Relaxed structures: F-43m CuBr(110) on R-3c LaAlO3(10-14)

2 cells of CuBr(110) on 1 of LaAlO3(10-14), with [001] along [1-210]; the film is strained by −4.9% and −5.0% in the plane and +5.8% along its normal. The learned potential PET-MAD placed the film on the substrate, for up to three pairs of terminations. DFT then relaxed up to 6 Å on each side of the interface, with the rest of the substrate held and the rest of the film rigid, and the same atoms of each slab alone.

The interface (14 Al, 24 Br, 24 Cu, 14 La and 42 O atoms), relaxed in r2SCAN+rVV10:
118
Lattice="5.3496 0 0 0 7.5583 0 0 0 57.6" pbc="T T F"
O 4.331 3.742 7.174
O 4.316 7.544 7.217
O 2.484 1.871 8.082
O 2.603 5.635 8.141
La 5.268 5.641 8.139
La 5.292 1.87 8.175
Al 2.841 3.738 8.264
Al 2.821 7.549 8.286
O 1.307 3.794 9.44
O 1.249 7.492 9.363
O 3.935 3.668 9.69
O 3.873 0.053 9.757
O 0.126 1.863 10.899
La 2.646 1.879 10.925
Al 5.344 3.751 10.88
La 2.647 5.626 10.878
O 5.26 5.645 10.861
Al 0.007 7.535 10.879
O 1.434 7.44 12.121
O 4.011 3.67 12.235
O 1.331 3.849 12.224
O 4.123 0.06 12.342
La 0 1.868 13.555
O 2.524 1.868 13.555
Al 2.675 3.758 13.555
La 0 5.647 13.555
O 2.825 5.647 13.555
Al 2.675 7.537 13.555
O 4.087 3.655 14.815
O 1.262 7.434 14.815
O 3.937 0.089 14.965
O 1.413 3.868 14.965
O 0.15 1.875 16.225
La 2.675 1.875 16.225
Al 0 3.765 16.225
La 2.675 5.654 16.225
O 5.199 5.654 16.225
Al 0 7.544 16.225
O 3.937 3.662 17.485
O 1.413 7.441 17.485
O 4.087 0.096 17.635
O 1.262 3.875 17.635
La 0 1.882 18.894
O 2.524 1.882 18.894
Al 2.675 3.772 18.894
La 0 5.662 18.894
O 2.825 5.662 18.894
Al 2.675 7.551 18.894
O 4.121 3.671 20.116
O 4.011 0.1 20.224
O 1.338 7.46 20.252
O 1.443 3.869 20.357
La 2.661 1.877 21.518
O 0.152 1.89 21.584
Al 5.342 3.782 21.584
La 2.657 5.684 21.576
O 5.233 5.663 21.557
Al 5.331 7.551 21.583
O 3.867 3.69 22.707
O 3.937 0.09 22.779
O 1.214 7.46 23.09
O 1.149 3.875 23.165
Al 2.76 0.016 24.123
O 2.485 1.888 24.131
Al 2.744 3.765 24.111
O 2.726 5.67 24.132
La 5.284 1.888 24.303
La 5.225 5.676 24.398
O 4.109 3.725 25.319
O 4.105 0.06 25.352
Br 1.423 1.931 27.048
Br 1.426 5.684 27.013
Cu 3.735 0.099 27.175
Cu 3.756 3.702 27.157
Cu 4.913 5.755 28.409
Cu 5.017 1.827 28.57
Br 3.708 0.009 29.466
Br 3.871 3.807 29.454
Br 1.07 1.908 31.212
Br 1.062 5.696 31.218
Cu 2.434 3.808 31.585
Cu 1.734 0.02 32.498
Br 3.932 0.02 33.434
Cu 0.085 1.909 33.432
Br 3.932 3.8 33.434
Cu 0.085 5.688 33.432
Cu 2.76 0.019 35.536
Br 1.257 1.91 35.538
Cu 2.76 3.799 35.536
Br 1.257 5.689 35.538
Br 3.932 0.02 37.642
Cu 0.085 1.909 37.64
Br 3.932 3.8 37.642
Cu 0.085 5.688 37.64
Cu 2.76 0.019 39.744
Br 1.257 1.91 39.745
Cu 2.76 3.799 39.744
Br 1.257 5.689 39.745
Br 3.932 0.02 41.849
Cu 0.085 1.909 41.847
Br 3.932 3.8 41.849
Cu 0.085 5.688 41.847
Cu 2.76 0.019 43.951
Br 1.257 1.91 43.953
Cu 2.76 3.799 43.951
Br 1.257 5.689 43.953
Br 4.025 0.028 45.986
Br 4.025 3.807 45.986
Cu 0.169 1.915 46.169
Cu 0.169 5.694 46.169
Br 1.551 1.929 48.076
Br 1.551 5.708 48.076
Cu 3.232 0.039 48.279
Cu 3.232 3.818 48.279
Cu 4.82 1.918 49.217
Cu 4.82 5.697 49.217
Br 4.069 0.031 50.491
Br 4.069 3.81 50.491

The strained slab of F-43m CuBr(110) alone (24 Br and 24 Cu atoms), relaxed in r2SCAN+rVV10:
48
Lattice="5.3496 0 0 0 7.5583 0 0 0 38.4" pbc="T T F"
Br 1.394 1.915 7.405
Br 1.384 5.704 7.402
Cu 2.145 0.023 8.679
Cu 2.145 3.811 8.659
Cu 0.556 1.925 9.614
Cu 0.562 5.698 9.619
Br 4.224 0.031 9.821
Br 4.221 3.81 9.816
Cu 2.816 0.028 11.71
Cu 2.82 3.8 11.707
Br 1.334 1.914 11.912
Br 1.337 5.691 11.914
Br 3.907 0.019 13.941
Cu 0.061 1.907 13.939
Br 3.907 3.798 13.941
Cu 0.061 5.686 13.939
Cu 2.735 0.018 16.043
Br 1.233 1.908 16.045
Cu 2.735 3.797 16.043
Br 1.233 5.687 16.045
Br 3.907 0.019 18.149
Cu 0.061 1.907 18.147
Br 3.907 3.798 18.149
Cu 0.061 5.686 18.147
Cu 2.735 0.018 20.25
Br 1.233 1.908 20.252
Cu 2.735 3.797 20.25
Br 1.233 5.687 20.252
Br 3.907 0.019 22.356
Cu 0.061 1.907 22.354
Br 3.907 3.798 22.356
Cu 0.061 5.686 22.354
Cu 2.735 0.018 24.458
Br 1.233 1.908 24.46
Cu 2.735 3.797 24.458
Br 1.233 5.687 24.46
Br 4.001 0.026 26.493
Br 4.001 3.805 26.493
Cu 0.144 1.914 26.676
Cu 0.144 5.693 26.676
Br 1.527 1.927 28.583
Br 1.527 5.706 28.583
Cu 3.208 0.038 28.786
Cu 3.208 3.817 28.786
Cu 4.795 1.916 29.724
Cu 4.795 5.695 29.724
Br 4.045 0.029 30.998
Br 4.045 3.808 30.998

The interface (14 Al, 24 Br, 24 Cu, 14 La and 42 O atoms), relaxed in r2SCAN+rVV10:
118
Lattice="5.3496 0 0 0 7.5583 0 0 0 57.6" pbc="T T F"
O 1.676 3.75 7.04
O 3.669 7.53 7.042
O 0.037 1.844 8.014
La 2.666 1.843 7.99
La 2.683 5.625 7.99
O 5.315 5.625 8.012
Al 0.211 3.741 8.131
Al 5.137 7.52 8.132
O 3.907 3.704 9.141
O 1.441 7.483 9.146
O 4.159 0.001 9.642
O 1.188 3.781 9.64
La 0.007 1.851 10.745
O 2.598 1.855 10.718
Al 2.676 3.744 10.723
O 2.753 5.633 10.719
La 5.341 5.63 10.745
Al 2.672 7.523 10.725
O 4.128 3.674 11.937
O 1.222 7.453 11.939
O 3.88 0.045 12.205
O 1.469 3.824 12.206
O 0.15 1.861 13.399
La 2.675 1.861 13.399
Al 0 3.75 13.399
La 2.675 5.64 13.399
O 5.199 5.64 13.399
Al 0 7.53 13.399
O 3.937 3.647 14.659
O 1.413 7.427 14.659
O 4.087 0.081 14.809
O 1.262 3.861 14.809
La 0 1.868 16.069
O 2.524 1.868 16.069
Al 2.675 3.758 16.069
La 0 5.647 16.069
O 2.825 5.647 16.069
Al 2.675 7.537 16.069
O 4.087 3.655 17.329
O 1.262 7.434 17.329
O 3.937 0.089 17.479
O 1.413 3.868 17.479
O 0.15 1.875 18.739
La 2.675 1.875 18.739
Al 0 3.765 18.739
La 2.675 5.654 18.739
O 5.199 5.654 18.739
Al 0 7.544 18.739
O 1.487 7.471 19.915
O 3.888 3.691 19.952
O 4.139 0.062 20.218
O 1.217 3.84 20.227
O 2.598 1.889 21.438
La 5.348 1.891 21.401
Al 2.682 3.772 21.435
O 2.749 5.658 21.437
La 5.332 5.668 21.396
Al 2.669 7.552 21.422
O 1.147 7.518 22.444
O 4.154 3.741 22.554
O 3.87 0.032 23.012
O 1.484 3.808 23.066
Al 5.204 3.777 24.003
Al 0.201 7.556 23.959
O 0.025 1.876 24.069
O 5.308 5.687 24.071
La 2.686 1.886 24.218
La 2.699 5.68 24.215
O 1.692 7.55 24.987
O 3.848 3.766 25.228
Cu 4.432 3.758 27.033
Br 1.143 2.094 27.209
Br 1.149 5.422 27.194
Cu 0.791 7.533 28.135
Cu 2.332 1.75 29.235
Cu 2.329 5.754 29.229
Br 3.842 3.754 29.339
Br 3.992 7.53 29.338
Br 1.316 1.873 31.444
Cu 5.128 3.752 31.362
Br 1.318 5.631 31.441
Cu 5.166 7.53 31.417
Cu 2.513 1.86 33.526
Br 4.016 3.751 33.527
Cu 2.513 5.639 33.526
Br 4.016 7.53 33.527
Br 1.341 1.861 35.631
Cu 5.188 3.75 35.629
Br 1.341 5.64 35.631
Cu 5.188 7.529 35.629
Cu 2.513 1.86 37.733
Br 4.016 3.751 37.735
Cu 2.513 5.639 37.733
Br 4.016 7.53 37.735
Br 1.341 1.861 39.839
Cu 5.188 3.75 39.837
Br 1.341 5.64 39.839
Cu 5.188 7.529 39.837
Cu 2.513 1.86 41.941
Br 4.016 3.751 41.943
Cu 2.513 5.639 41.941
Br 4.016 7.53 41.943
Br 1.341 1.861 44.046
Cu 5.188 3.75 44.044
Br 1.341 5.64 44.046
Cu 5.188 7.529 44.044
Br 3.922 3.758 46.079
Br 3.922 7.537 46.079
Cu 2.429 1.866 46.263
Cu 2.429 5.646 46.263
Br 1.046 1.88 48.169
Br 1.046 5.659 48.169
Cu 4.715 3.769 48.372
Cu 4.715 7.548 48.372
Cu 3.128 1.869 49.311
Cu 3.128 5.648 49.311
Br 3.878 3.761 50.584
Br 3.878 7.54 50.584

The interface (14 Al, 24 Br, 24 Cu, 14 La and 42 O atoms), relaxed in r2SCAN+rVV10:
118
Lattice="5.3496 0 0 0 7.5583 0 0 0 57.6" pbc="T T F"
O 3.652 3.746 7.116
O 1.693 7.523 7.113
O 0.055 1.879 8.077
La 2.665 1.887 8.08
La 2.684 5.663 8.08
O 5.296 5.656 8.079
Al 5.129 3.759 8.201
Al 0.22 7.539 8.2
O 3.93 0.034 9.258
O 1.417 3.813 9.263
O 4.14 3.696 9.69
O 1.208 7.476 9.689
La 0.002 1.863 10.829
O 2.571 1.865 10.807
Al 2.689 3.753 10.812
O 2.78 5.645 10.805
La 5.347 5.641 10.829
Al 2.66 7.532 10.812
O 4.055 0.058 12.102
O 1.296 3.838 12.104
O 3.959 3.661 12.212
O 1.392 7.439 12.213
O 0.15 1.861 13.487
La 2.675 1.861 13.487
Al 0 3.75 13.487
La 2.675 5.64 13.487
O 5.199 5.64 13.487
Al 0 7.53 13.487
O 3.937 3.647 14.747
O 1.413 7.427 14.747
O 4.087 0.081 14.897
O 1.262 3.861 14.897
La 0 1.868 16.157
O 2.524 1.868 16.157
Al 2.675 3.758 16.157
La 0 5.647 16.157
O 2.825 5.647 16.157
Al 2.675 7.537 16.157
O 4.087 3.655 17.416
O 1.262 7.434 17.416
O 3.937 0.089 17.567
O 1.413 3.868 17.567
O 0.15 1.875 18.826
La 2.675 1.875 18.826
Al 0 3.765 18.826
La 2.675 5.654 18.826
O 5.199 5.654 18.826
Al 0 7.544 18.826
O 3.969 0.076 20.119
O 1.406 3.855 20.09
O 4.065 3.679 20.232
O 1.294 7.458 20.235
La 0.001 1.871 21.491
O 2.575 1.862 21.525
Al 2.652 3.76 21.515
La 5.341 5.648 21.485
O 2.772 5.654 21.525
Al 2.707 7.54 21.519
O 1.175 3.812 22.587
O 4.138 0.027 22.675
O 3.88 3.705 23.076
O 1.468 7.489 23.128
Al 0.187 3.756 24.057
Al 5.207 7.535 24.106
O 0.038 1.88 24.152
O 5.286 5.618 24.156
La 2.683 1.846 24.304
La 2.703 5.649 24.298
O 1.677 3.766 25.119
O 3.84 7.551 25.303
Cu 1.6 3.782 27.229
Br 1.145 6.024 27.237
Cu 4.136 7.557 27.156
Br 1.138 1.544 27.272
Cu 2.512 2.318 29.098
Cu 2.507 5.265 29.085
Br 4.34 3.792 29.164
Br 3.806 0.006 29.426
Cu 5.317 0.003 31.297
Br 1.446 1.911 31.323
Br 1.449 5.656 31.319
Cu 5.262 3.785 31.36
Br 4.112 0.002 33.43
Cu 2.609 1.89 33.428
Br 4.112 3.781 33.43
Cu 2.609 5.669 33.428
Cu 5.284 0.001 35.532
Br 1.437 1.891 35.533
Cu 5.284 3.78 35.532
Br 1.437 5.67 35.533
Br 4.112 0.002 37.637
Cu 2.609 1.89 37.635
Br 4.112 3.781 37.637
Cu 2.609 5.669 37.635
Cu 5.284 0.001 39.739
Br 1.437 1.891 39.741
Cu 5.284 3.78 39.739
Br 1.437 5.67 39.741
Br 4.112 0.002 41.845
Cu 2.609 1.89 41.843
Br 4.112 3.781 41.845
Cu 2.609 5.669 41.843
Cu 5.284 0.001 43.947
Br 1.437 1.891 43.949
Cu 5.284 3.78 43.947
Br 1.437 5.67 43.949
Br 4.018 0.009 45.981
Br 4.018 3.788 45.981
Cu 2.525 1.897 46.165
Cu 2.525 5.676 46.165
Br 1.143 1.91 48.071
Br 1.143 5.689 48.071
Cu 4.812 0.021 48.275
Cu 4.812 3.8 48.275
Cu 3.224 1.899 49.213
Cu 3.224 5.678 49.213
Br 3.975 0.012 50.487
Br 3.975 3.791 50.487
